Relaxed point defects in Y3ScO6 (R-3)

Each is one defect in a periodic cell, named by the atoms that it adds and removes. Nearby atoms may have rearranged, and its site needn't be the most stable one. Unless it was free, the lattice is the bulk crystal's, which may come from another functional.

Y in place of one O atom (O47Sc8Y25, charge +1, atomic moments summing to 1.8 μB), loosely relaxed in r2SCAN:
80
Lattice="0 0 -10.9561 -9.4436 5.4522 -3.652 9.4436 5.4522 -3.652" pbc="T T T"
O 0.601 9.372 -16.92
Sc 4.687 8.192 -16.397
Y -1.459 8.945 -16.012
O 2.864 8.399 -15.358
O 3.991 4.422 -13.88
O -5.478 4.43 -13.823
O -1.165 9.426 -13.816
O 0.62 3.938 -13.278
O -1.624 5.681 -13.341
Y 5.533 5.965 -13.316
O 1.025 6.734 -13.308
O 7.849 5.672 -13.156
Y -3.86 5.961 -13.207
Y 2.434 8.489 -13.196
Sc 4.723 2.73 -12.753
Y -1.46 3.652 -12.379
Y 2.337 5.122 -12.359
Y -0.848 7.59 -12.355
Y -7.159 5.137 -12.295
O -5.737 6.87 -12.277
O 3.76 6.872 -12.301
O -3.095 7.814 -12.157
O 2.894 2.985 -11.723
O -3.624 4.223 -11.695
O 0.768 9.108 -11.703
O 5.847 4.256 -11.638
Y 7.398 6.12 -10.909
Sc -4.786 8.068 -10.881
O -1.11 4.163 -10.283
O 1.89 5.274 -10.202
O -0.719 7.209 -10.178
O -7.515 5.182 -10.103
O 1.092 1.306 -9.766
O 5.398 6.632 -9.664
Y 2.449 3.086 -9.573
O 3.126 8.408 -9.646
Y -3.264 4.593 -9.546
O -4.127 6.649 -9.543
Y 0.892 8.723 -9.548
Y 6.065 4.387 -9.293
Y -0.715 2.383 -9.05
Sc 0.032 5.536 -9.137
Sc -9.315 5.4 -9.004
O -3.031 2.456 -8.664
Y 3.276 6.353 -8.707
Y -2.392 7.86 -8.716
O -5.297 4.23 -8.595
Y -6.174 6.31 -8.615
O -1.028 9.636 -8.627
O 4.029 4.228 -8.493
O 7.583 5.762 -8.165
O 0.774 3.781 -8.131
O -1.827 5.707 -8.075
O 1.148 6.976 -8.072
Sc -4.692 2.729 -7.309
Sc 0.003 10.863 -7.298
O -5.86 6.694 -6.477
O 3.612 6.707 -6.546
O -2.881 7.968 -6.54
O 5.741 4.024 -6.079
Y 0.843 3.254 -5.964
O -3.744 4.051 -5.96
O 3.073 2.897 -5.941
Y -2.326 5.786 -5.931
Y 7.122 5.805 -5.925
Y 1.477 7.302 -5.909
Y 3.833 4.883 -5.11
O -1.007 4.161 -4.959
Y -5.616 4.921 -5.023
O -7.849 5.216 -4.986
O 1.625 5.211 -5.019
O -0.599 6.933 -5.002
Y -2.489 2.557 -4.89
O 5.45 6.422 -4.468
O 1.097 1.5 -4.377
O -3.985 6.48 -4.407
Sc 0.032 5.436 -3.675
O -2.887 2.52 -2.786
Y 1.443 1.865 -2.204
O -0.655 1.547 -1.227

Y in place of one O atom (O47Sc8Y25, charge +3), loosely relaxed in r2SCAN:
80
Lattice="0 0 -10.9561 -9.4436 5.4522 -3.652 9.4436 5.4522 -3.652" pbc="T T T"
O 0.615 9.379 -16.973
Y -1.457 9.024 -15.984
O 2.827 8.372 -15.41
Sc 0.007 5.48 -14.558
O -5.484 4.433 -13.885
O 3.997 4.425 -13.915
O -1.117 9.396 -13.848
O -1.665 5.703 -13.319
O 7.844 5.656 -13.258
Y -3.902 6.023 -13.269
Y 5.612 5.984 -13.29
O 1.033 6.701 -13.23
Y 2.376 8.516 -13.241
O 0.583 3.885 -13.098
Sc -0.029 10.855 -12.806
Y -1.689 3.637 -12.567
Y -7.105 5.061 -12.39
Y 2.488 5.157 -12.427
O 3.752 6.899 -12.335
Y -0.864 7.624 -12.34
O -3.068 7.954 -12.337
O -5.641 6.78 -12.09
O 2.838 2.893 -11.831
O -3.664 4.22 -11.766
O 5.813 4.211 -11.776
O 0.721 9.196 -11.736
Y 0.822 3.113 -10.954
Sc -4.435 8.154 -10.891
O -1.091 3.962 -10.301
O -7.639 5.195 -10.254
O -0.737 7.178 -10.162
O 1.82 4.984 -10.131
O 5.307 6.66 -9.717
O 3.078 8.407 -9.697
O 1.025 1.414 -9.582
Y -3.265 4.578 -9.604
Y 6.177 4.589 -9.627
O -4.029 6.678 -9.57
Y 0.871 8.754 -9.591
Sc -0.05 5.536 -9.047
Y -6.157 6.308 -8.878
O -3.118 2.515 -8.686
O -5.339 4.252 -8.723
Y 3.285 6.371 -8.741
Y -1.008 2.095 -8.553
Y 2.526 3.071 -8.591
Y -2.336 7.837 -8.585
O -1.001 9.671 -8.622
O 4.255 4.322 -8.48
O 7.557 5.637 -8.066
O 1.122 6.943 -8.105
O 0.531 3.743 -7.961
O -1.843 5.641 -8.043
Sc -4.73 2.754 -7.358
Sc -0.014 10.857 -7.296
O -5.809 6.656 -6.679
O 3.549 6.671 -6.573
O -0.815 1.69 -6.468
O -2.834 7.916 -6.482
O 3.001 2.979 -6.331
O -3.727 4.003 -6.013
O 5.76 3.968 -5.858
Y -2.342 5.75 -5.859
Y 7.074 5.751 -5.927
Y 1.423 7.27 -5.92
Y 0.738 3.281 -5.802
Sc 4.638 8.15 -5.504
Sc -4.727 8.156 -5.512
Y -2.481 2.351 -5.053
Y -5.604 4.907 -5.099
Y 3.824 4.897 -5.119
O -7.844 5.275 -5.018
O 1.606 5.177 -4.912
O -0.598 6.934 -4.947
O -1.069 4.11 -4.797
O 1.164 1.484 -4.556
O 5.401 6.444 -4.478
O -4.033 6.451 -4.459
O -2.964 2.432 -2.916
Y 1.548 1.748 -2.49

Y in place of one O atom (O47Sc8Y25, charge +5), loosely relaxed in r2SCAN:
80
Lattice="0 0 -10.9561 -9.4436 5.4522 -3.652 9.4436 5.4522 -3.652" pbc="T T T"
Sc 0.053 10.757 -18.15
O 0.631 9.349 -16.956
Y -1.464 9.018 -15.969
O 2.838 8.357 -15.409
Sc -0.034 5.504 -14.596
O -5.485 4.423 -13.905
O 3.994 4.428 -13.919
O -1.118 9.397 -13.851
O -1.694 5.741 -13.329
O 7.861 5.69 -13.342
Y 5.611 5.999 -13.294
Y -3.937 6.065 -13.292
O 1.012 6.647 -13.213
Y 2.367 8.502 -13.236
O 0.462 3.649 -12.993
Sc -0.029 10.855 -12.811
Y -1.749 3.766 -12.554
Y 2.51 5.18 -12.459
Y -7.057 5.043 -12.361
O -3.076 7.966 -12.351
O 3.745 6.891 -12.317
Y -0.876 7.645 -12.336
O -5.656 6.775 -12.068
O 2.883 2.929 -11.849
O 5.846 4.238 -11.797
O -3.72 4.263 -11.769
O 0.721 9.186 -11.748
Y 0.926 3.207 -10.887
Sc -4.425 8.136 -10.903
O -1.118 3.8 -10.356
O -7.645 5.179 -10.26
O 1.819 5.012 -10.12
O -0.727 7.191 -10.149
O 1.002 1.394 -9.653
O 5.298 6.672 -9.692
O 3.054 8.444 -9.683
Y -3.286 4.56 -9.599
Y 6.166 4.6 -9.634
O -4.011 6.673 -9.579
Y 0.859 8.783 -9.616
Sc -0.036 5.568 -9.008
Y -6.144 6.297 -8.929
O -3.126 2.503 -8.665
O -5.347 4.236 -8.732
Y 3.291 6.387 -8.74
Y -2.337 7.826 -8.589
O -1.007 9.766 -8.645
Y -1.014 2.102 -8.543
Y 2.53 3.069 -8.537
O 4.245 4.323 -8.47
O -1.843 5.625 -8.067
O 7.55 5.621 -8.073
O 1.111 6.959 -8.092
O 0.523 3.74 -7.976
Sc -4.735 2.756 -7.345
O -5.726 6.677 -6.726
O 3.564 6.66 -6.568
O -0.825 1.695 -6.453
O -2.8 7.924 -6.489
O 2.985 2.98 -6.327
O -3.741 4.005 -5.991
Y 6.978 5.661 -5.978
O 5.73 3.94 -5.852
Y -2.355 5.744 -5.886
Y 1.448 7.241 -5.909
Y 0.713 3.269 -5.792
Sc 4.645 8.138 -5.496
Sc -4.669 8.179 -5.519
Y -5.6 4.913 -5.098
Y 3.802 4.878 -5.114
O -7.926 5.419 -5.051
Y -2.484 2.348 -5.03
O 1.593 5.159 -4.871
O -0.596 6.933 -4.946
O -1.086 4.123 -4.792
O 1.176 1.474 -4.566
O 5.41 6.433 -4.481
O -4.032 6.461 -4.478
O -2.865 2.391 -2.847
Y 1.733 1.797 -2.551

Y in place of one O atom (O47Sc8Y25, charge -1), relaxed in r2SCAN:
80
Lattice="0 0 -10.9561 -9.4436 5.4522 -3.652 9.4436 5.4522 -3.652" pbc="T T T"
O 0.602 9.368 -16.954
Sc 4.675 8.201 -16.391
Y -1.451 8.977 -15.986
O 2.847 8.405 -15.349
O 3.985 4.411 -13.91
O -5.488 4.422 -13.833
O -1.194 9.388 -13.779
O 0.625 3.931 -13.284
O -1.622 5.656 -13.347
Y 5.543 5.955 -13.322
O 1.035 6.727 -13.312
O 7.832 5.657 -13.174
Y -3.87 5.942 -13.202
Y 2.459 8.481 -13.162
Sc 4.744 2.755 -12.731
Y -1.452 3.645 -12.358
Y 2.345 5.117 -12.375
Y -0.859 7.587 -12.369
O -5.766 6.861 -12.297
O 3.77 6.851 -12.284
Y -7.247 5.183 -12.244
O -3.087 7.731 -12.13
O 2.893 2.993 -11.733
O -3.627 4.215 -11.683
O 0.773 9.097 -11.713
O 5.833 4.267 -11.644
Y 7.378 6.08 -10.869
Sc -4.793 8.074 -10.922
O -1.1 4.146 -10.267
O 1.872 5.289 -10.231
O -0.726 7.213 -10.18
O -7.433 5.144 -10.046
O 1.089 1.321 -9.851
O 3.121 8.419 -9.66
Y 2.415 3.097 -9.583
O 5.395 6.625 -9.604
Y 0.889 8.725 -9.565
Y -3.252 4.572 -9.531
O -4.111 6.647 -9.542
Y 6.06 4.387 -9.168
Sc -9.299 5.415 -9.063
Sc 0.025 5.528 -9.144
Y -0.718 2.338 -8.927
O -3.032 2.435 -8.718
Y 3.28 6.355 -8.725
Y -2.396 7.864 -8.74
O -1.035 9.641 -8.656
O -5.272 4.227 -8.557
Y -6.14 6.32 -8.614
O 3.94 4.232 -8.466
O 7.626 5.801 -8.161
O 0.777 3.822 -8.115
O -1.823 5.718 -8.068
O 1.141 6.981 -8.076
Sc -4.636 2.698 -7.303
Sc -0.018 10.882 -7.305
O 3.605 6.722 -6.556
O -5.845 6.698 -6.467
O -2.87 7.979 -6.546
O 5.755 4.047 -6.143
Y 0.829 3.236 -5.97
O -3.74 4.07 -5.951
O 3.081 2.902 -5.921
Y -2.322 5.806 -5.928
Y 7.128 5.822 -5.947
Y 1.478 7.314 -5.914
Y 3.833 4.882 -5.139
Y -5.623 4.918 -5.031
O -7.854 5.212 -5.011
O 1.63 5.221 -5.024
O -0.596 6.947 -4.994
Y -2.495 2.586 -4.9
O -1.011 4.183 -4.948
O 5.439 6.419 -4.484
O 1.118 1.505 -4.386
O -3.979 6.48 -4.402
Sc 0.037 5.436 -3.678
O -2.889 2.531 -2.774
Y 1.453 1.857 -2.213
O -0.646 1.542 -1.288

Y in place of one O atom (O47Sc8Y25, charge -3, atomic moments summing to 1.3 μB), relaxed in r2SCAN:
80
Lattice="0 0 -10.9561 -9.4436 5.4522 -3.652 9.4436 5.4522 -3.652" pbc="T T T"
Sc 0.03 10.834 -18.162
O 0.578 9.375 -16.791
Sc -4.74 8.151 -16.394
Y -1.495 8.954 -15.962
O 2.836 8.397 -15.397
O -1.196 9.427 -13.775
O -5.628 4.581 -13.685
Y 5.577 5.946 -13.365
O 1.03 6.68 -13.355
O 0.639 3.881 -13.296
O -1.608 5.652 -13.333
Y 2.444 8.468 -13.256
Y -3.87 5.941 -13.198
O 7.86 5.663 -13.094
Sc 0.099 10.838 -12.48
Y 2.35 5.102 -12.393
O 3.771 6.843 -12.41
Y -0.859 7.579 -12.39
Y -1.421 3.636 -12.344
O -5.75 6.927 -12.26
Y -7.192 5.181 -12.215
O -3.086 7.75 -12.164
O 0.814 8.984 -11.802
O 2.885 2.973 -11.71
O -3.583 4.224 -11.725
O 5.838 4.236 -11.646
Sc -4.77 8.106 -10.914
Y 7.391 6.142 -10.814
O -1.088 4.219 -10.264
O 1.881 5.314 -10.243
O -0.73 7.256 -10.188
O -7.508 5.184 -10.028
O 5.334 6.608 -9.786
O 3.054 8.451 -9.836
O 1.108 1.326 -9.705
Y -3.247 4.594 -9.567
Y 0.853 8.824 -9.627
Y 2.433 3.141 -9.548
O -4.107 6.66 -9.539
Y 6.031 4.404 -9.205
Sc 0.071 5.586 -9.138
Y -0.714 2.374 -9.04
O -3.013 2.452 -8.744
O -5.288 4.216 -8.725
Y 3.341 6.49 -8.674
Y -2.385 7.864 -8.715
Y -6.148 6.312 -8.625
O 3.94 4.297 -8.429
O -1.033 9.583 -8.438
O 7.493 5.892 -8.275
O 0.76 3.838 -8.118
O -1.788 5.749 -8.077
O 1.153 7.059 -8.071
Sc -4.696 2.719 -7.406
O 3.522 6.636 -6.479
O -5.862 6.65 -6.467
O -2.907 7.953 -6.535
O 5.813 4.041 -6.158
O -3.746 4.13 -6.227
Y 0.807 3.212 -5.96
Y 7.289 5.767 -5.973
O 3.079 2.903 -5.936
Y -2.34 5.785 -5.949
Y 1.457 7.309 -5.868
Y 3.857 4.883 -5.139
O -1.065 4.15 -4.966
O 1.602 5.178 -5.008
O -0.622 6.929 -4.975
Y -5.548 4.763 -4.933
Y -2.726 2.635 -4.835
O -7.793 5.165 -4.846
O 5.496 6.349 -4.514
O 1.149 1.563 -4.396
O -3.976 6.448 -4.404
Sc 0.009 5.386 -3.683
O 3.998 4.38 -2.944
O -2.679 2.419 -2.686
Y 1.435 1.761 -2.196
Sc -4.712 2.755 -2.047
O -0.591 1.548 -1.073

Y in place of one O atom (O47Sc8Y25, charge +2, atomic moments summing to 1 μB), loosely relaxed in r2SCAN:
80
Lattice="0 0 -10.9561 -9.4436 5.4522 -3.652 9.4436 5.4522 -3.652" pbc="T T T"
O 0.603 9.363 -16.905
Sc -4.722 8.176 -16.408
Sc 4.684 8.195 -16.399
Y -1.452 8.926 -16.024
O 2.869 8.398 -15.359
O 3.993 4.424 -13.879
O -5.472 4.429 -13.826
O -1.154 9.535 -13.847
O -1.623 5.689 -13.357
O 0.619 3.938 -13.275
Y 5.509 5.954 -13.343
O 1.02 6.739 -13.313
O 7.842 5.661 -13.154
Y -3.858 5.966 -13.212
Y 2.42 8.497 -13.21
Y -1.465 3.671 -12.388
Y 2.332 5.126 -12.352
Y -0.85 7.586 -12.353
Y -7.134 5.127 -12.301
O -5.724 6.87 -12.27
O 3.761 6.882 -12.314
O -3.085 7.826 -12.169
O 2.899 2.99 -11.719
O -3.628 4.223 -11.693
O 0.748 9.13 -11.709
O 5.873 4.279 -11.63
Y 7.329 6.158 -10.951
Sc -4.776 8.065 -10.876
O -1.128 4.184 -10.297
O 1.894 5.266 -10.191
O -0.713 7.202 -10.188
O -7.564 5.211 -10.113
O 1.118 1.279 -9.757
O 5.429 6.648 -9.682
Y 2.468 3.08 -9.568
O 3.122 8.405 -9.645
Y 0.892 8.712 -9.552
Y -3.269 4.601 -9.54
O -4.127 6.648 -9.539
Y 6.073 4.396 -9.274
Y -0.698 2.366 -9.184
Sc 0.029 5.53 -9.133
Sc -9.328 5.409 -8.963
Y 3.275 6.353 -8.703
Y -2.389 7.854 -8.71
O -2.997 2.449 -8.581
O -5.308 4.233 -8.606
Y -6.18 6.315 -8.613
O -1.018 9.627 -8.621
O 4.04 4.234 -8.488
O 0.74 3.736 -8.155
O -1.827 5.703 -8.073
O 7.571 5.75 -8.118
O 1.149 6.967 -8.073
Sc -4.722 2.747 -7.305
Sc 0.026 10.828 -7.299
O -5.864 6.7 -6.474
O 3.616 6.707 -6.548
O -2.882 7.964 -6.537
O 5.746 4.022 -6.069
Y 0.855 3.246 -5.98
O 3.072 2.893 -5.95
O -3.733 4.029 -5.95
Y -2.329 5.778 -5.93
Y 7.125 5.798 -5.888
Y 1.48 7.294 -5.909
Y 3.83 4.879 -5.121
O -1 4.137 -4.983
Y -5.613 4.921 -5.021
O -7.85 5.211 -4.993
O 1.621 5.196 -5.036
O -0.6 6.924 -5.001
Y -2.472 2.535 -4.855
O 5.444 6.427 -4.47
O 1.084 1.501 -4.364
O -3.987 6.481 -4.412
Sc 0.037 5.425 -3.683
O -2.878 2.523 -2.787
Y 1.444 1.871 -2.187
O -0.663 1.564 -1.143

Y in place of one O atom (O47Sc8Y25, charge +4, atomic moments summing to 0.5 μB), loosely relaxed in r2SCAN:
80
Lattice="0 0 -10.9561 -9.4436 5.4522 -3.652 9.4436 5.4522 -3.652" pbc="T T T"
O 0.62 9.371 -16.976
Y -1.459 9.024 -15.979
O 2.829 8.369 -15.413
Sc -0.007 5.487 -14.57
O -5.482 4.428 -13.894
O -1.12 9.396 -13.849
O -1.682 5.711 -13.323
O 7.85 5.676 -13.293
Y -3.919 6.043 -13.277
Y 5.608 5.992 -13.287
O 1.025 6.681 -13.224
Y 2.371 8.51 -13.241
O 0.544 3.822 -13.068
Sc -0.03 10.849 -12.806
Y -1.71 3.694 -12.559
Y 2.501 5.165 -12.453
Y -7.084 5.055 -12.38
O 3.747 6.897 -12.327
Y -0.872 7.63 -12.339
O -3.072 7.958 -12.345
O -5.648 6.773 -12.075
O 2.852 2.906 -11.852
O -3.681 4.237 -11.769
O 5.827 4.219 -11.785
O 0.72 9.187 -11.74
Y 0.868 3.165 -10.938
Sc -4.433 8.149 -10.901
O -1.099 3.911 -10.319
O -7.644 5.19 -10.258
O -0.734 7.18 -10.157
O 1.817 4.971 -10.126
O 5.303 6.663 -9.707
O 3.069 8.419 -9.691
O 1.014 1.413 -9.615
Y -3.279 4.577 -9.601
Y 6.17 4.593 -9.627
O -4.024 6.684 -9.57
Y 0.867 8.757 -9.599
Sc -0.049 5.542 -9.033
Y -6.155 6.303 -8.902
O -3.118 2.513 -8.681
O -5.345 4.246 -8.725
Y 3.287 6.372 -8.742
Y 2.526 3.064 -8.565
Y -2.334 7.835 -8.587
O -1 9.709 -8.628
Y -1.008 2.1 -8.536
O 4.246 4.32 -8.478
O -1.844 5.636 -8.055
O 7.557 5.632 -8.061
O 1.12 6.942 -8.103
O 0.526 3.74 -7.959
Sc -4.731 2.753 -7.352
Sc 0.018 10.815 -7.247
O -5.787 6.667 -6.7
O 3.556 6.669 -6.575
O -0.82 1.688 -6.455
O -2.821 7.92 -6.485
O 2.994 2.981 -6.324
O -3.733 4.006 -6.005
O 5.752 3.963 -5.863
Y -2.343 5.748 -5.87
Y 7.035 5.711 -5.939
Y 1.433 7.255 -5.917
Y 0.725 3.276 -5.793
Sc 4.64 8.144 -5.502
Sc -4.701 8.166 -5.516
Y -5.602 4.907 -5.098
Y 3.818 4.897 -5.122
Y -2.487 2.35 -5.045
O -7.871 5.323 -5.032
O 1.602 5.17 -4.893
O -0.596 6.935 -4.944
O -1.077 4.114 -4.79
O 1.164 1.477 -4.554
O 5.41 6.444 -4.475
O -4.033 6.454 -4.469
O 3.999 4.426 -2.966
O -2.921 2.417 -2.887
Y 1.633 1.755 -2.51

Y in place of one O atom (O47Sc8Y25, charge -2, atomic moments summing to 1.9 μB), relaxed in r2SCAN:
80
Lattice="0 0 -10.9561 -9.4436 5.4522 -3.652 9.4436 5.4522 -3.652" pbc="T T T"
Sc 0.016 10.843 -18.157
O 0.594 9.373 -16.801
Sc -4.73 8.166 -16.388
Y -1.49 8.953 -15.96
O 2.873 8.385 -15.402
O -1.193 9.429 -13.763
O -5.538 4.519 -13.745
Y 5.571 5.944 -13.351
O 1.035 6.687 -13.358
O 0.632 3.889 -13.3
O -1.609 5.652 -13.343
Y 2.447 8.471 -13.253
Y -3.854 5.954 -13.195
O 7.855 5.662 -13.087
Sc 0.099 10.835 -12.482
Y 2.349 5.1 -12.396
O 3.768 6.845 -12.384
Y -0.85 7.581 -12.384
Y -1.422 3.645 -12.34
O -5.739 6.905 -12.287
Y -7.153 5.153 -12.249
O -3.079 7.743 -12.153
O 0.836 8.993 -11.792
O 2.878 2.967 -11.72
O -3.597 4.223 -11.712
O 5.834 4.234 -11.64
Sc -4.778 8.094 -10.92
Y 7.377 6.117 -10.801
O -1.102 4.207 -10.259
O 1.877 5.305 -10.241
O -0.729 7.257 -10.185
O -7.509 5.187 -10.07
O 3.068 8.451 -9.773
O 1.094 1.311 -9.674
O 5.325 6.612 -9.747
Y 2.424 3.119 -9.562
Y -3.259 4.597 -9.557
Y 0.846 8.827 -9.615
O -4.116 6.662 -9.536
Y 6.034 4.398 -9.157
Sc 0.052 5.579 -9.14
Y -0.73 2.374 -9.02
O -3.025 2.453 -8.719
O -5.298 4.219 -8.688
Y 3.298 6.436 -8.711
Y -2.392 7.872 -8.724
Y -6.159 6.314 -8.632
O 3.923 4.273 -8.44
O -1.043 9.597 -8.445
O 7.51 5.91 -8.275
O 0.756 3.828 -8.123
O -1.804 5.748 -8.084
O 1.141 7.043 -8.075
Sc -4.698 2.714 -7.384
O -5.869 6.643 -6.464
O 3.547 6.657 -6.518
O -2.905 7.958 -6.536
O -3.748 4.117 -6.16
O 5.812 4.061 -6.193
Y 0.819 3.224 -5.965
Y -2.33 5.796 -5.958
Y 7.286 5.785 -5.978
O 3.081 2.907 -5.939
Y 1.461 7.304 -5.889
Y 3.858 4.885 -5.151
O -1.051 4.158 -4.973
Y -5.58 4.826 -4.983
O 1.615 5.188 -5.019
O -0.615 6.93 -4.986
Y -2.659 2.623 -4.864
O -7.801 5.186 -4.844
O 5.482 6.377 -4.509
O 1.147 1.562 -4.407
O -3.967 6.441 -4.407
Sc 0.017 5.397 -3.687
O 4.003 4.383 -2.952
O -2.727 2.47 -2.713
Y 1.421 1.774 -2.209
Sc -4.714 2.722 -1.949
O -0.609 1.556 -1.083

Sc in place of one O atom (O47Sc9Y24, charge +1), relaxed in r2SCAN:
80
Lattice="0 0 -10.9561 -9.4436 5.4522 -3.652 9.4436 5.4522 -3.652" pbc="T T T"
Sc -4.599 8.247 -16.388
Y -1.348 9.18 -16.031
O 2.752 8.481 -15.364
O 5.263 6.557 -15.279
Sc -0.009 5.515 -14.534
O -5.523 4.495 -13.864
O 3.958 4.471 -13.757
O -1.177 9.293 -13.787
O 7.748 5.701 -13.683
O 0.619 4.017 -13.158
O -1.653 5.706 -13.23
Y -3.906 6.024 -13.163
Y 5.57 6.032 -13.178
O 1.007 6.809 -13.213
Y 2.419 8.56 -13.157
Sc -4.831 2.824 -12.729
Y -7.269 5.167 -12.38
Y -1.501 3.663 -12.347
Y -0.889 7.628 -12.262
Y 2.337 5.221 -12.244
O -5.801 6.892 -12.22
O 3.716 6.944 -12.212
O -3.12 7.946 -12.16
O -3.654 4.255 -11.677
O 5.955 4.301 -11.713
O 3.027 3.077 -11.628
O 0.743 9.199 -11.571
O -1.137 3.92 -10.196
O -7.45 5.255 -10.14
O 1.865 5.251 -10.107
O -0.69 7.087 -10.114
O 1.038 1.361 -10.025
O 5.378 6.644 -9.55
O -4.102 6.661 -9.578
Y 2.409 3.082 -9.527
Y 6.187 4.548 -9.514
Y -3.263 4.553 -9.498
O 3.146 8.358 -9.504
Y 0.956 8.462 -9.37
Sc -0.028 5.345 -9.078
O -0.981 9.721 -9.038
Y -0.845 2.056 -8.729
Y -2.395 7.848 -8.716
O -3.073 2.465 -8.568
O 4.137 4.228 -8.576
Y -6.15 6.347 -8.63
Y 3.329 6.282 -8.596
O -5.316 4.258 -8.502
O 0.721 3.623 -8.064
O -1.855 5.667 -8.028
O 1.135 6.76 -7.972
O 7.603 5.682 -7.938
Sc -4.681 2.715 -7.224
Sc 4.669 2.717 -7.236
O -2.805 8.016 -6.554
O -0.835 1.856 -6.488
O 3.598 6.677 -6.456
O -5.754 6.795 -6.491
O 0.644 9.328 -6.409
Sc -0.006 0.022 -6.159
O 3.034 2.948 -5.917
Y 0.816 3.298 -5.868
O 5.627 4.006 -5.857
O -3.713 4.051 -5.913
Y -2.308 5.841 -5.856
Y 1.442 7.285 -5.869
Y 6.796 5.858 -5.754
O -7.914 5.283 -5.392
Y -5.591 4.949 -5.07
Y -2.408 2.433 -4.951
O -1.029 4.209 -4.862
Y 3.751 4.895 -4.942
O 1.57 5.222 -4.913
O -0.596 7.045 -4.914
O -3.973 6.506 -4.382
O 1.094 1.495 -4.299
Sc 0 0.007 -3.388
O -2.968 2.532 -2.794
Y 1.68 2.1 -2.124
Sc -0.009 0.028 -0.203

Sc in place of one O atom (O47Sc9Y24, charge +3), loosely relaxed in r2SCAN:
80
Lattice="0 0 -10.9561 -9.4436 5.4522 -3.652 9.4436 5.4522 -3.652" pbc="T T T"
O 0.604 9.397 -16.982
Y -1.467 9.024 -15.997
O 2.815 8.392 -15.419
Sc 0.009 5.464 -14.608
O -5.507 4.437 -13.876
O -1.118 9.385 -13.861
O 3.953 4.386 -13.849
O -1.682 5.7 -13.368
O 7.827 5.648 -13.28
Y -3.919 6.035 -13.256
Y 5.595 5.979 -13.261
O 1.017 6.694 -13.265
Y 2.377 8.507 -13.247
O 0.559 3.872 -13.056
Sc -0.015 10.852 -12.816
Y -1.735 3.643 -12.637
Y -7.13 5.077 -12.39
Y 2.42 5.159 -12.372
Y -0.885 7.61 -12.358
O 3.735 6.892 -12.324
O -3.101 7.948 -12.31
O -5.712 6.83 -12.176
O -3.665 4.219 -11.778
O 5.809 4.185 -11.756
O 0.721 9.172 -11.758
O 2.707 2.902 -11.594
Sc 0.614 3.06 -11.106
Sc -4.584 8.158 -10.891
O -1.056 3.885 -10.357
O 1.783 5.075 -10.202
O -7.624 5.202 -10.249
O -0.738 7.145 -10.182
O 0.937 1.464 -9.794
O 5.319 6.648 -9.709
O 3.078 8.4 -9.688
Y -3.269 4.555 -9.612
Y 6.191 4.573 -9.602
O -4.044 6.647 -9.613
Y 0.861 8.732 -9.613
Y 2.591 3.092 -9.2
Sc -0.001 5.497 -9.08
Y -6.155 6.306 -8.826
O -3.104 2.5 -8.678
O -5.328 4.237 -8.711
Y 3.288 6.374 -8.717
O -1.025 9.659 -8.664
Y -0.97 2.101 -8.607
Y -2.357 7.808 -8.645
O 4.21 4.311 -8.522
O 0.696 3.687 -8.093
O -1.829 5.597 -8.07
O 7.575 5.639 -8.082
O 1.114 6.933 -8.106
Sc -4.727 2.739 -7.35
Sc -0.031 10.851 -7.331
O -5.828 6.675 -6.613
O 3.547 6.665 -6.555
O -0.768 1.682 -6.518
O -2.875 7.905 -6.508
O 3.076 2.947 -6.121
O -3.727 3.998 -6.004
Y 0.838 3.257 -5.919
O 5.74 3.965 -5.895
Y -2.338 5.734 -5.886
Y 7.037 5.728 -5.948
Y 1.42 7.275 -5.929
Sc -4.703 8.147 -5.499
Sc 4.62 8.14 -5.505
Y -2.434 2.344 -5.088
Y -5.614 4.891 -5.086
Y 3.81 4.868 -5.069
O -7.866 5.256 -5.06
O -0.608 6.932 -4.973
O -1.023 4.092 -4.855
O 1.599 5.18 -4.949
O 1.14 1.473 -4.531
O -4.036 6.449 -4.451
O 5.396 6.439 -4.454
O -2.987 2.415 -2.951
Y 1.537 1.753 -2.47

Sc in place of one O atom (O47Sc9Y24, charge +5), relaxed in r2SCAN:
80
Lattice="0 0 -10.9561 -9.4436 5.4522 -3.652 9.4436 5.4522 -3.652" pbc="T T T"
O 0.64 9.345 -16.825
Sc 4.668 8.121 -16.377
Y -1.442 9.106 -15.969
O 2.882 8.352 -15.339
O 5.287 6.5 -15.152
O -5.42 4.368 -13.853
O 3.922 4.431 -13.758
O -1.218 9.524 -13.732
O 7.679 5.527 -13.649
O 0.601 3.865 -13.401
O -1.668 5.662 -13.438
O 1.007 6.676 -13.263
Y -3.886 6.004 -13.181
Y 2.422 8.424 -13.193
Y 5.488 5.927 -13.069
Sc 4.656 2.721 -12.777
Y -1.449 3.669 -12.455
Y -0.899 7.599 -12.378
Y -7.03 5.056 -12.299
Y 2.259 5.055 -12.28
O -5.702 6.855 -12.173
O -3.097 7.949 -12.231
O 3.701 6.829 -12.119
O -0.531 1.604 -11.871
O -3.609 4.191 -11.796
O 0.702 9.15 -11.777
O 2.846 2.91 -11.663
O 5.818 4.176 -11.707
Sc 4.715 8.143 -10.892
Sc -4.687 8.178 -10.88
O -1.164 4.086 -10.336
O -7.547 5.196 -10.16
O -0.741 7.088 -10.194
O 1.819 5.098 -10.078
O 1.126 1.147 -9.653
Y -3.34 4.589 -9.686
Y 0.923 8.62 -9.65
Y -0.825 2.058 -9.578
Y 6.048 4.469 -9.631
O -4.056 6.645 -9.579
O 3.172 8.357 -9.598
Y 2.444 2.967 -9.511
O 5.421 6.614 -9.468
Sc -9.277 5.396 -9.224
Sc 0.013 5.453 -9.161
Y -2.351 7.806 -8.669
O -0.886 9.523 -8.657
O -5.283 4.158 -8.621
O 4.08 4.192 -8.569
Y -6.111 6.279 -8.626
Y 3.273 6.279 -8.628
O -2.856 2.551 -8.5
O 1.109 6.891 -8.071
O 0.276 3.514 -8
O -1.862 5.484 -7.925
Sc 0.232 10.635 -7.335
Sc -1.617 3.583 -7.19
O 3.606 6.649 -6.49
O -5.829 6.668 -6.494
O -2.864 7.988 -6.507
O -0.974 1.673 -6.152
O -3.568 3.98 -6.019
O 3.123 2.899 -5.916
O 5.793 4.051 -5.868
Y 1.451 7.259 -5.908
Y 0.949 3.127 -5.755
Y -2.4 6 -5.683
O -1.05 4.178 -5.178
Y 7.076 5.752 -5.168
O -7.774 5.132 -5.061
Y -5.583 4.874 -5.034
Y 3.809 4.882 -4.987
O 1.592 5.163 -5.021
O -0.617 7.037 -4.892
Y -2.556 2.413 -4.768
O 1.142 1.369 -4.352
O -4.074 6.489 -4.363
Sc 0.046 5.461 -3.679
O -2.754 2.182 -2.678
Y 1.47 1.805 -2.194
